Relaxed structures from a DFT study of these cases:
- a regular C-C bond with added 2 F near the interface of SiO2 on the polar faces of 4H-SiC (model 4)
- a regular C-C bond near the interface of SiO2 on the polar faces of 4H-SiC (model 4)

They can include metastable forms and reference structures, such as a clean host or a free molecule. Learned potentials proposed many of the starting structures, and made any amorphous part.

A periodic cell (C92F2H8O62Si118, charge +1, net moment 1 μB), relaxed in r2SCAN:
282
Lattice="11.0972 0 0 -0.4268 11.089 0 -0.2095 -0.4619 25.8273" pbc="T T T"
C 10.208 9.214 0.55
C 8.882 4.118 0.641
C 1.641 0.392 0.703
C 9.733 1.122 0.712
C 6.708 1.916 0.683
C 0.759 3.328 0.704
C 7.171 9.96 0.682
C 4.175 10.665 0.735
C 3.764 2.575 0.822
C 5.916 4.715 0.8
C 2.94 5.535 0.773
C -0.049 6.278 0.758
C 8.04 7.033 0.784
C 5.065 7.737 0.822
C 2.176 8.56 0.761
Si 6.31 0.152 1.246
Si 8.915 10.459 1.249
Si 0.347 1.608 1.334
Si 8.446 2.371 1.29
Si 2.474 3.818 1.346
Si 10.59 4.568 1.333
Si 1.674 6.789 1.298
Si 9.764 7.521 1.3
Si 0.798 9.748 1.303
Si 3.344 0.842 1.366
Si 7.623 5.304 1.36
Si 4.639 6.007 1.353
Si 6.765 8.238 1.379
Si 5.441 3.057 1.506
Si 3.836 8.973 1.508
C 6.343 0.133 3.191
C 0.359 1.603 3.228
C 8.465 2.354 3.206
C 10.599 4.562 3.23
C 1.658 6.796 3.216
C 9.759 7.53 3.211
C 0.79 9.732 3.211
C 8.905 10.466 3.177
C 3.35 0.852 3.261
C 5.472 3.066 3.343
C 2.486 3.818 3.25
C 7.619 5.3 3.254
C 4.65 6.024 3.259
C 6.769 8.261 3.263
C 3.804 8.993 3.344
Si 9.744 1.109 3.827
Si -0.058 6.297 3.835
Si 10.177 9.245 3.838
Si 7.195 9.992 3.837
Si 1.638 0.369 3.857
Si 6.773 1.838 3.874
Si 3.755 2.58 3.901
Si 0.779 3.329 3.858
Si 8.898 4.068 3.859
Si 5.92 4.805 3.899
Si 2.927 5.548 3.854
Si 8.056 7.031 3.861
Si 5.079 7.75 3.906
Si 2.07 8.506 3.874
Si 4.224 10.734 3.886
C 9.745 1.112 5.732
C 2.924 5.552 5.748
C -0.064 6.294 5.733
C 10.175 9.254 5.736
C 7.19 9.995 5.742
C 1.642 0.376 5.753
C 6.771 1.846 5.77
C 3.771 2.587 5.783
C 0.782 3.329 5.75
C 8.898 4.067 5.751
C 5.919 4.81 5.779
C 8.049 7.032 5.754
C 5.066 7.767 5.785
C 2.066 8.513 5.762
C 4.216 10.736 5.776
Si 11.028 -0.11 6.368
Si 8.048 0.619 6.389
Si 5.064 1.362 6.41
Si 2.064 2.106 6.388
Si 10.173 2.834 6.376
Si 7.198 3.574 6.394
Si 4.204 4.318 6.383
Si 1.213 5.058 6.361
Si 9.326 5.796 6.368
Si 6.342 6.537 6.394
Si 3.349 7.276 6.383
Si 0.355 8.021 6.37
Si 8.467 8.764 6.371
Si 5.489 9.501 6.401
Si 2.502 10.24 6.386
C -0.065 -0.098 8.268
C 8.044 0.622 8.291
C 5.066 1.36 8.319
C 2.072 2.12 8.289
C 10.171 2.835 8.284
C 7.198 3.577 8.295
C 4.21 4.318 8.273
C 1.212 5.06 8.254
C 9.319 5.8 8.264
C 6.329 6.543 8.281
C 3.346 7.277 8.279
C 0.352 8.027 8.268
C 8.46 8.772 8.273
C 5.481 9.506 8.316
C 2.502 10.245 8.29
Si 1.646 0.397 8.885
Si 9.742 1.11 8.914
Si 6.778 1.854 8.931
Si 3.79 2.602 8.906
Si 0.775 3.346 8.889
Si 8.905 4.079 8.907
Si 5.915 4.815 8.892
Si 2.922 5.541 8.87
Si -0.068 6.29 8.864
Si 8.034 7.04 8.872
Si 5.049 7.775 8.911
Si 2.067 8.514 8.883
Si 10.169 9.272 8.876
Si 7.191 10.001 8.934
Si 4.199 10.729 8.954
C -0.064 6.295 10.743
C 8.029 7.051 10.743
C 1.649 0.414 10.77
C 9.734 1.104 10.822
C 6.788 1.857 10.83
C 3.809 2.608 10.815
C 0.764 3.351 10.791
C 8.91 4.09 10.815
C 5.918 4.82 10.774
C 2.922 5.525 10.755
C 5.041 7.776 10.81
C 2.061 8.511 10.767
C 10.172 9.284 10.761
C 7.179 10.009 10.852
C 4.187 10.732 10.91
Si 1.649 6.766 11.347
Si 9.749 7.543 11.307
Si 0.793 9.769 11.348
Si 3.335 0.916 11.441
Si 0.337 1.616 11.391
Si 5.538 3.104 11.441
Si 2.484 3.799 11.363
Si 7.619 5.334 11.392
Si 4.622 6.033 11.389
Si 6.755 8.274 11.423
Si 6.333 0.158 11.521
Si 8.495 2.369 11.467
Si 10.605 4.612 11.451
Si 3.739 8.976 11.485
Si 8.891 10.463 11.498
C 9.756 7.55 13.124
C 1.675 6.69 13.195
C 0.825 9.796 13.204
C 0.306 1.608 13.257
C 5.724 3.145 13.332
C 2.461 3.682 13.278
C 7.629 5.371 13.275
C 4.603 5.981 13.267
C 6.753 8.263 13.317
C 6.349 0.212 13.443
C 3.246 1.122 13.402
C 8.569 2.403 13.381
C 3.654 8.727 13.403
C 10.607 4.67 13.451
C 8.886 10.422 13.522
H 4.766 2.917 13.775
Si 8.12 7.078 13.821
Si 1.534 0.378 13.895
C 3.03 2.51 13.879
Si 5.945 4.866 13.9
Si 2.914 5.487 13.898
Si -0.023 6.507 13.928
Si 10.316 9.118 13.945
Si 9.758 1.095 13.993
Si 0.638 3.304 13.971
Si 8.87 4.174 14.003
Si 5.09 7.671 13.952
Si 1.861 8.416 13.959
Si 6.939 1.93 14.081
Si 7.106 9.946 14.075
Si 4.716 0.244 14.359
F 3.11 2.66 15.199
C 0.348 8.018 15.162
F 4.946 1.46 15.39
O 8.451 7.039 15.433
O 1.434 0.474 15.532
O 5.725 4.928 15.523
O 2.829 5.435 15.511
O 4.199 10.18 15.522
O 10.002 1.124 15.63
O 0.646 3.056 15.599
O 8.648 4.42 15.623
O 5.385 7.499 15.563
O 7.296 1.96 15.689
O 6.801 9.815 15.704
Si 0.369 1.543 16.202
H 0.345 8.065 16.244
Si 8.497 5.801 16.493
Si 5.649 6.21 16.535
Si 5.447 10.044 16.612
Si 2.937 5.469 17.131
Si 6.809 1.774 17.229
O 7.089 6.059 17.311
O 6.126 0.328 17.409
O 9.829 5.786 17.389
O 1.488 6.072 17.544
O 4.335 6.253 17.482
O 5.689 2.884 17.577
O 0.517 1.491 17.775
O 3.276 4.056 17.837
O 4.951 9.089 17.831
Si 0.021 6.227 18.247
O 8.042 1.792 18.291
Si 4.562 3.402 18.611
O -0.276 7.792 18.561
O -0.564 10.396 19.159
Si 0.259 0.891 19.257
O 3.938 -0.306 19.403
O 3.853 2.232 19.418
Si 4.617 9.605 19.354
O 0.07 5.263 19.561
Si 0.021 8.966 19.639
O 5.413 4.318 19.662
Si 8.53 1.92 19.844
O 1.618 9.029 19.811
O 10.156 1.786 19.877
O 5.975 10.106 20.01
O 1.641 0.971 20.086
Si 3.259 0.952 20.151
O 2.277 6.49 20.248
O 7.931 3.358 20.347
O 4.074 8.383 20.274
Si 2.56 8.035 20.675
Si 6.459 3.878 20.838
Si 1.11 5.471 20.771
O 8.034 0.754 20.863
O 8.233 9.231 20.93
O 10.579 8.481 21.085
Si 7.087 10.341 21.124
O 1.835 4.162 21.394
O 5.826 2.586 21.569
O 3.693 1.056 21.719
O 8.593 6.725 21.727
Si 9.157 8.239 21.796
O 6.562 5.121 21.862
O 0.415 6.181 22.047
O 2.16 8.212 22.249
Si 4.597 2.144 22.498
O 6.547 10.045 22.619
Si 7.497 6.089 22.746
O 3.802 3.488 22.933
Si 2.466 4.36 22.897
Si 1.404 7.015 23.06
O 2.632 5.939 23.314
O 6.636 7.355 23.371
O 9.189 8.554 23.399
Si 6.243 8.916 23.743
O 5.219 1.528 23.87
O 8.239 5.169 23.895
O 7.658 2.544 24.047
O 4.636 9.011 23.955
O 2.971 -0.343 24.136
O 0.985 1.424 24.101
O 10.126 3.258 24.087
O 1.488 3.912 24.076
O -0.013 10.047 24.067
O 0.329 7.453 24.191
Si 10.374 8.673 24.512
Si 8.656 3.726 24.576
Si 1.471 0 24.672
Si 0.475 2.843 24.683
Si 6.272 2.273 24.852
Si 3.463 9.623 24.869
O 7.04 9.439 25.057
O 5.735 3.832 25.209
O 2.447 8.328 25.199
H 9.529 0.672 25.439
H 2.766 5.084 25.509
H -0.263 5.799 25.49
H 7.789 6.575 25.52
H 3.62 2.126 25.555
H 4.796 7.282 25.557

A periodic cell (C92F2H8O62Si118, charge -2), relaxed in r2SCAN:
282
Lattice="11.0972 0 0 -0.4268 11.089 0 -0.2095 -0.4619 25.8273" pbc="T T T"
C 8.876 4.102 0.635
C 10.208 9.203 0.55
C 1.639 0.38 0.697
C 9.73 1.109 0.707
C 6.701 1.9 0.674
C 0.756 3.317 0.691
C -0.052 6.266 0.749
C 7.171 9.949 0.698
C 4.173 10.652 0.733
C 3.762 2.562 0.814
C 5.912 4.7 0.791
C 2.939 5.522 0.76
C 8.04 7.021 0.78
C 5.066 7.725 0.817
C 2.175 8.547 0.76
Si 6.308 0.139 1.257
Si 0.345 1.597 1.331
Si 8.441 2.357 1.288
Si 2.473 3.805 1.341
Si 10.586 4.555 1.329
Si 1.672 6.775 1.296
Si 9.764 7.509 1.302
Si 0.798 9.736 1.306
Si 8.916 10.447 1.259
Si 3.343 0.831 1.366
Si 7.621 5.291 1.358
Si 4.638 5.994 1.35
Si 6.766 8.225 1.384
Si 5.439 3.044 1.504
Si 3.836 8.959 1.508
C 6.346 0.122 3.188
C 0.36 1.593 3.218
C 8.466 2.341 3.198
C 2.487 3.806 3.237
C 10.599 4.55 3.219
C 7.621 5.287 3.245
C 4.654 6.01 3.248
C 1.659 6.783 3.205
C 9.762 7.518 3.205
C 0.793 9.72 3.203
C 8.911 10.456 3.175
C 3.352 0.84 3.251
C 5.475 3.053 3.334
C 6.774 8.249 3.26
C 3.808 8.98 3.337
Si 9.748 1.099 3.835
Si -0.056 6.284 3.838
Si 10.182 9.233 3.844
Si 7.201 9.981 3.844
Si 1.64 0.358 3.858
Si 6.777 1.828 3.881
Si 3.757 2.568 3.901
Si 0.78 3.319 3.859
Si 8.9 4.055 3.864
Si 5.923 4.792 3.902
Si 2.93 5.535 3.854
Si 8.06 7.017 3.867
Si 5.084 7.736 3.909
Si 2.074 8.492 3.875
Si 4.227 10.721 3.89
C 1.645 0.364 5.738
C 9.751 1.103 5.726
C 0.785 3.32 5.736
C 8.904 4.054 5.745
C 2.931 5.541 5.732
C -0.059 6.282 5.723
C 8.056 7.018 5.747
C 2.071 8.501 5.747
C 10.182 9.242 5.728
C 7.201 9.985 5.734
C 6.78 1.837 5.761
C 3.776 2.576 5.766
C 5.927 4.798 5.769
C 5.076 7.753 5.771
C 4.224 10.724 5.761
Si 8.055 0.611 6.402
Si 5.072 1.352 6.411
Si 2.067 2.095 6.386
Si 10.18 2.824 6.39
Si 7.205 3.562 6.408
Si 4.212 4.306 6.384
Si 1.22 5.048 6.364
Si 9.334 5.781 6.38
Si 6.349 6.522 6.403
Si 3.359 7.266 6.381
Si 0.363 8.008 6.376
Si 8.476 8.75 6.378
Si 5.501 9.488 6.403
Si 2.51 10.229 6.384
Si 10.606 10.968 6.377
C 1.224 5.053 8.237
C -0.06 -0.109 8.259
C 8.054 0.617 8.29
C 5.077 1.353 8.294
C 2.075 2.11 8.26
C 10.182 2.827 8.283
C 7.208 3.566 8.296
C 4.219 4.306 8.254
C 9.33 5.783 8.262
C 6.339 6.527 8.276
C 3.363 7.27 8.254
C 0.364 8.015 8.258
C 8.473 8.753 8.261
C 5.503 9.494 8.292
C 2.515 10.235 8.263
Si 1.659 0.387 8.884
Si 9.752 1.104 8.944
Si 3.79 2.586 8.899
Si 0.792 3.341 8.904
Si 8.916 4.062 8.94
Si 5.919 4.797 8.912
Si 2.938 5.537 8.868
Si -0.056 6.276 8.878
Si 8.045 7.02 8.889
Si 5.064 7.769 8.915
Si 2.085 8.505 8.88
Si 10.179 9.259 8.887
Si 7.211 9.988 8.942
Si 4.219 10.719 8.944
Si 6.781 1.846 8.957
C 1.668 0.402 10.734
C 2.944 5.53 10.72
C -0.049 6.28 10.737
C 8.04 7.023 10.746
C 2.088 8.503 10.737
C 9.747 1.107 10.833
C 6.781 1.851 10.841
C 3.795 2.586 10.757
C 0.791 3.356 10.777
C 8.92 4.07 10.831
C 5.914 4.796 10.78
C 5.062 7.777 10.793
C 10.184 9.268 10.75
C 7.218 9.996 10.83
C 4.221 10.718 10.835
Si 1.671 6.762 11.337
Si 9.766 7.526 11.319
Si 0.815 9.762 11.33
Si 3.371 0.887 11.444
Si 0.372 1.621 11.397
Si 2.521 3.805 11.389
Si 7.616 5.297 11.418
Si 4.631 6.041 11.388
Si 6.782 8.27 11.425
Si 6.361 0.131 11.517
Si 8.478 2.351 11.539
Si 5.477 3.069 11.464
Si 10.626 4.591 11.49
Si 3.763 8.994 11.476
Si 8.925 10.468 11.531
C 9.761 7.527 13.129
C 0.855 9.8 13.149
C 0.371 1.633 13.222
C 1.705 6.713 13.17
C 3.393 1.049 13.346
C 2.618 3.71 13.264
C 7.578 5.293 13.296
C 4.61 6.058 13.253
C 6.793 8.263 13.303
C 6.374 0.114 13.396
C 8.451 2.365 13.439
C 5.302 3.057 13.354
C 3.738 9 13.409
C 10.654 4.624 13.469
C 8.95 10.443 13.546
C 3.739 2.635 13.742
Si 1.652 0.419 13.846
Si 2.938 5.48 13.849
Si 8.109 7.037 13.806
Si 0.861 3.292 13.947
Si 5.819 4.793 13.884
Si 0.013 6.49 13.914
Si 5.089 7.747 13.907
Si 1.921 8.45 13.894
Si 10.369 9.132 13.924
Si 8.873 4.107 14.022
Si 9.829 1.164 14.065
Si 7.17 9.959 14.062
Si 4.209 10.798 14.064
Si 6.637 1.844 14.23
H 3.69 2.663 14.825
C 0.402 8.031 15.125
F 5.237 1.39 15.24
O 1.424 0.288 15.445
O 8.44 7.052 15.421
O 5.678 4.929 15.52
O 2.846 5.461 15.487
O 5.398 7.532 15.52
O 10.244 1.309 15.611
O 0.939 3.075 15.56
O 8.68 4.441 15.641
O 4.212 10.228 15.634
O 6.836 9.857 15.699
O 7.381 2.03 15.76
H 0.412 8.109 16.205
Si 0.772 1.574 16.318
Si 8.489 5.819 16.475
Si 5.638 6.245 16.485
Si 5.49 10.125 16.614
F 2.266 1.768 17.077
Si 2.945 5.518 17.093
Si 6.846 1.823 17.267
O 7.071 6.074 17.284
O 9.802 5.86 17.416
O 4.33 6.328 17.448
O 6.235 0.352 17.492
O 1.492 6.125 17.533
O 5.664 2.89 17.598
O 0.072 1.398 17.796
O 3.287 4.165 17.909
O 5.033 9.135 17.854
Si 0.026 6.276 18.221
O 8.018 1.906 18.414
Si 4.555 3.444 18.615
O -0.251 7.834 18.6
Si 0.164 0.919 19.288
Si 4.625 9.666 19.331
O 10.447 10.408 19.35
O 3.935 -0.253 19.363
O 3.866 2.322 19.511
O 0.086 5.307 19.547
O 5.444 4.348 19.675
Si -0.003 8.989 19.701
Si 8.53 1.974 19.946
O 1.592 9.097 19.895
O 1.613 1.019 20.024
Si 3.223 0.995 20.096
O 10.144 1.825 20.073
O 5.941 10.159 20.083
O 2.289 6.542 20.26
O 4.064 8.45 20.271
O 7.938 3.401 20.508
Si 1.131 5.499 20.742
Si 2.565 8.086 20.688
Si 6.429 3.897 20.878
O 8.014 0.785 20.95
O 8.207 9.235 20.97
O 10.561 8.43 21.135
Si 7.077 10.37 21.161
O 1.864 4.19 21.367
O 5.778 2.61 21.607
O 3.645 1.039 21.697
O 8.553 6.716 21.752
Si 9.129 8.228 21.816
O 6.486 5.137 21.926
O 0.437 6.168 22.05
O 2.183 8.216 22.279
Si 4.541 2.116 22.49
O 6.554 10.052 22.665
Si 7.467 6.079 22.774
Si 2.438 4.361 22.889
O 3.733 3.436 22.989
Si 1.415 7.011 23.059
O 2.639 5.931 23.333
O 6.628 7.349 23.422
O 9.168 8.535 23.427
Si 6.243 8.916 23.764
O 5.185 1.5 23.866
O 8.231 5.146 23.903
O 7.632 2.521 24.041
O 1.406 3.944 24.04
O 4.634 8.999 23.965
O 2.965 -0.363 24.132
O 1.013 1.425 24.098
O 10.092 3.192 24.086
O -0.03 10.05 24.068
O 0.33 7.453 24.186
Si 10.37 8.665 24.514
Si 8.635 3.695 24.573
Si 1.469 -0.009 24.668
Si 0.46 2.832 24.671
Si 6.243 2.247 24.839
Si 3.459 9.611 24.871
O 7.036 9.444 25.076
O 5.721 3.813 25.201
O 2.445 8.315 25.199
H 9.524 0.653 25.434
H 3.617 2.113 25.547
H 2.766 5.073 25.497
H -0.265 5.788 25.482
H 7.79 6.568 25.518
H 4.801 7.271 25.552

A periodic cell (C92F2H8O62Si118, charge +1, net moment 1 μB), relaxed in r2SCAN:
282
Lattice="11.0972 0 0 -0.4268 11.089 0 -0.2095 -0.4619 25.8273" pbc="T T T"
C 10.21 9.214 0.549
C 8.885 4.122 0.646
C 1.641 0.394 0.701
C 9.733 1.125 0.712
C 6.712 1.921 0.684
C 0.76 3.332 0.703
C 7.174 9.961 0.69
C 4.177 10.671 0.735
C 3.765 2.58 0.819
C 5.919 4.72 0.801
C 2.939 5.541 0.771
C -0.051 6.282 0.758
C 8.039 7.037 0.788
C 5.066 7.742 0.824
C 2.178 8.566 0.758
Si 6.312 0.156 1.246
Si 0.346 1.611 1.332
Si 8.448 2.375 1.294
Si 2.474 3.823 1.344
Si 10.591 4.572 1.335
Si 1.672 6.795 1.295
Si 9.762 7.524 1.303
Si 0.798 9.751 1.302
Si 8.916 10.461 1.251
Si 3.343 0.847 1.363
Si 7.624 5.309 1.363
Si 4.638 6.012 1.351
Si 6.764 8.241 1.386
Si 5.44 3.062 1.504
Si 3.836 8.977 1.506
C 6.34 0.138 3.191
C 0.352 1.608 3.226
C 8.461 2.359 3.209
C 2.479 3.823 3.246
C 10.592 4.568 3.23
C 1.649 6.802 3.213
C 9.752 7.535 3.214
C 0.783 9.735 3.208
C 8.902 10.471 3.179
C 3.343 0.856 3.256
C 5.466 3.07 3.341
C 7.614 5.305 3.256
C 4.644 6.028 3.257
C 6.764 8.265 3.269
C 3.798 8.997 3.342
Si 9.739 1.114 3.831
Si 2.918 5.555 3.849
Si -0.066 6.303 3.837
Si 10.171 9.25 3.841
Si 7.191 9.997 3.84
Si 1.629 0.371 3.852
Si 6.769 1.844 3.873
Si 3.747 2.584 3.894
Si 0.77 3.336 3.854
Si 8.892 4.073 3.862
Si 5.914 4.81 3.897
Si 8.051 7.035 3.866
Si 5.072 7.754 3.905
Si 2.062 8.51 3.872
Si 4.217 10.738 3.881
C 1.625 0.377 5.745
C 9.733 1.118 5.738
C 0.763 3.337 5.742
C 2.909 5.561 5.74
C -0.078 6.3 5.736
C 10.164 9.258 5.741
C 7.183 10.001 5.746
C 6.763 1.853 5.767
C 3.755 2.593 5.773
C 8.886 4.072 5.756
C 5.909 4.816 5.776
C 8.039 7.035 5.759
C 5.055 7.772 5.782
C 2.053 8.519 5.759
C 4.205 10.74 5.768
Si 11.013 -0.107 6.373
Si 8.035 0.626 6.396
Si 5.054 1.367 6.394
Si 2.038 2.109 6.367
Si 10.158 2.839 6.383
Si 7.186 3.58 6.397
Si 4.189 4.329 6.365
Si 1.198 5.064 6.358
Si 9.314 5.798 6.378
Si 6.33 6.543 6.394
Si 3.337 7.285 6.377
Si 0.344 8.025 6.376
Si 8.457 8.766 6.378
Si 5.481 9.506 6.395
Si 2.49 10.247 6.38
C 4.186 4.33 8.247
C 11.008 -0.096 8.277
C 8.025 0.632 8.306
C 5.048 1.37 8.295
C 2.029 2.121 8.251
C 10.149 2.84 8.296
C 7.178 3.585 8.304
C 1.192 5.067 8.25
C 9.302 5.798 8.279
C 6.311 6.551 8.283
C 3.333 7.29 8.271
C 0.339 8.03 8.277
C 8.447 8.77 8.28
C 5.475 9.514 8.304
C 2.489 10.255 8.282
Si 3.742 2.604 8.83
Si 1.625 0.402 8.874
Si 9.723 1.117 8.937
Si 6.75 1.865 8.933
Si 0.754 3.355 8.887
Si 8.886 4.078 8.933
Si 5.886 4.824 8.879
Si 2.903 5.555 8.854
Si -0.086 6.292 8.877
Si 8.016 7.036 8.886
Si 5.033 7.791 8.907
Si 2.056 8.524 8.884
Si 10.153 9.271 8.89
Si 7.181 10.002 8.938
Si 4.194 10.739 8.931
C 3.722 2.606 10.687
C 2.9 5.55 10.735
C 1.628 0.419 10.757
C 0.739 3.366 10.798
C 5.871 4.829 10.769
C -0.085 6.293 10.758
C 8.004 7.033 10.762
C 5.024 7.804 10.806
C 2.056 8.527 10.766
C 10.157 9.278 10.774
C 9.707 1.116 10.857
C 6.739 1.878 10.864
C 8.883 4.079 10.854
C 7.179 10.01 10.852
C 4.197 10.746 10.866
Si 5.398 3.105 11.326
Si 2.459 3.83 11.328
Si 1.628 6.787 11.347
Si 9.729 7.535 11.329
Si 3.334 0.917 11.377
Si 0.329 1.63 11.403
Si 7.574 5.306 11.411
Si 4.586 6.074 11.374
Si 6.747 8.275 11.427
Si 0.781 9.777 11.354
Si 6.343 0.157 11.524
Si 8.444 2.365 11.526
Si 10.582 4.612 11.495
Si 3.73 9.017 11.483
Si 8.889 10.463 11.52
C 4.901 3.29 13.137
C 9.721 7.525 13.15
C 4.543 6.119 13.246
C 1.662 6.74 13.193
C 0.832 9.835 13.196
C 0.337 1.629 13.258
C 2.523 3.701 13.306
C 7.511 5.264 13.301
C 6.756 8.241 13.319
C 6.388 0.134 13.445
C 3.383 1.157 13.355
C 3.619 2.689 13.432
C 8.482 2.36 13.473
C 10.603 4.637 13.515
C 3.71 9.058 13.459
C 8.91 10.415 13.557
Si 8.072 7.013 13.825
Si 1.649 0.452 13.865
Si 5.728 4.868 13.883
Si 2.893 5.525 13.856
Si -0.026 6.509 13.948
Si 5.049 7.778 13.931
Si 1.882 8.472 13.939
Si 10.335 9.122 13.945
Si 9.822 1.089 14.033
Si 0.772 3.296 13.981
Si 4.212 10.831 14.026
Si 8.825 4.129 14.056
Si 7.145 9.891 14.095
Si 7.057 1.611 14.384
F 5.772 2.413 14.911
C 0.366 8.04 15.16
O 8.422 6.976 15.432
O 1.507 0.412 15.502
O 5.606 4.964 15.509
O 2.805 5.42 15.483
O 5.309 7.55 15.543
O 10.143 1.153 15.642
O 0.851 3.03 15.614
O 8.556 4.358 15.678
O 6.765 9.779 15.714
O 4.272 10.635 15.653
O 7.639 1.459 15.896
F 3.425 2.087 16.106
Si 0.526 1.523 16.201
H 0.351 8.106 16.242
Si 8.437 5.764 16.518
Si 5.583 6.266 16.51
H 3.319 2.851 16.658
Si 5.46 10.138 16.659
Si 2.945 5.449 17.097
O 7.013 6.066 17.295
Si 7.02 1.641 17.384
O 9.773 5.761 17.421
O 4.273 6.318 17.474
O 6.244 0.27 17.648
O 5.926 2.827 17.576
O 1.466 5.916 17.561
O 3.481 4.017 17.719
O 0.592 1.485 17.788
O 4.929 9.095 17.802
Si -0.001 6.175 18.251
O 8.231 1.752 18.432
O -0.226 7.759 18.533
Si 4.761 3.36 18.57
O -0.494 10.382 19.156
Si 0.351 0.873 19.267
O 4.001 -0.329 19.43
O 3.979 2.22 19.358
Si 4.661 9.572 19.351
O 5.571 4.294 19.628
O 0.038 5.249 19.593
Si 0.066 8.936 19.616
O 1.662 9.001 19.791
O 10.292 1.75 19.999
Si 8.671 1.897 19.985
O 6.023 10.043 20.033
O 1.743 0.972 20.067
Si 3.354 0.961 20.127
O 2.274 6.462 20.243
O 4.107 8.337 20.257
O 8.061 3.342 20.46
Si 2.591 8.005 20.662
Si 1.103 5.456 20.783
O 8.099 0.724 20.946
Si 6.562 3.865 20.862
O 8.282 9.214 20.933
O -0.482 8.438 21.057
Si 7.128 10.308 21.145
O 1.838 4.148 21.4
O 5.892 2.579 21.563
O 3.755 1.087 21.699
O 8.615 6.708 21.727
Si 9.201 8.213 21.788
O 6.592 5.114 21.876
O 0.425 6.166 22.067
O 2.185 8.192 22.236
Si 4.649 2.166 22.488
O 6.578 10.02 22.634
Si 7.521 6.09 22.758
O 3.86 3.521 22.891
Si 2.497 4.351 22.89
Si 1.425 7.007 23.064
O 2.648 5.928 23.319
O 6.648 7.345 23.381
O 9.22 8.529 23.392
Si 6.253 8.904 23.754
O 5.241 1.544 23.869
O 8.259 5.18 23.913
O 4.646 9.014 23.96
O 2.979 -0.333 24.134
O 0.956 1.409 24.101
O 7.68 2.553 24.053
O 10.151 3.293 24.087
O 1.551 3.866 24.081
O 0.006 10.03 24.063
O 0.354 7.444 24.2
Si 10.392 8.66 24.514
Si 8.675 3.736 24.584
Si 1.474 -0.004 24.67
Si 0.49 2.841 24.682
Si 6.291 2.283 24.857
Si 3.471 9.631 24.868
O 7.052 9.424 25.067
O 5.747 3.84 25.209
O 2.455 8.336 25.198
H 9.526 0.674 25.439
H 2.764 5.09 25.508
H -0.269 5.802 25.491
H 7.785 6.582 25.525
H 3.622 2.131 25.552
H 4.8 7.287 25.558
